Relaxed structures from a DFT study of cleavage through a sheet of interstitial H in the (0001) plane of Co (P63/mmc); 19.12 H per nm² or 1 per primitive cell of the plane, neutral cell, cut between atomic planes 1.98 Å apart

They can include metastable forms, forms that only their symmetry keeps from distorting, and reference structures, such as a clean host or a free molecule. Many lattices were held, and may come from another functional. Learned potentials proposed many of the starting structures, and made any amorphous part.

A slab (8 Co and 1 H atoms, net moment 12.2 μB), relaxed in PBEsol with the first 2 atoms held:
9
Lattice="2.4573 0 0 1.2287 2.1281 0 0 0 26.4" pbc="T T F"
Co 1.228 0.709 12.203
Co 2.457 1.418 14.188
Co 2.465 1.423 6.288
Co 1.236 0.713 8.216
Co 2.46 1.42 10.229
Co 1.224 0.706 16.171
Co 2.45 1.414 18.148
Co 1.221 0.705 20.115
H 3.678 2.123 21.033

A periodic cell of the crystal with a sheet of the guest (8 Co and 1 H atoms, net moment 11.9 μB), relaxed in PBEsol with its height free:
9
Lattice="2.4573 0 0 1.2287 2.1281 0 0 0 16.2983" pbc="T T T"
Co 2.441 1.394 1.247
Co 1.212 0.685 3.183
Co 2.441 1.394 5.174
Co 1.212 0.685 7.154
Co 2.441 1.394 9.133
Co 1.212 0.685 11.128
Co 2.441 1.394 13.097
Co 1.212 0.685 15.075
H 2.441 1.394 15.906

A periodic cell of the crystal with a sheet of the guest (8 Co and 1 H atoms, net moment 11.9 μB), relaxed in PBEsol with its height free:
9
Lattice="2.4573 0 0 1.2287 2.1281 0 0 0 16.0485" pbc="T T T"
Co 2.499 1.314 1.077
Co 1.275 0.608 3.048
Co 2.503 1.318 5.025
Co 1.272 0.613 7.013
Co 2.504 1.32 8.992
Co 1.271 0.611 10.98
Co 2.499 1.32 12.957
Co 1.269 0.605 14.928
H 1.27 2.024 16.027
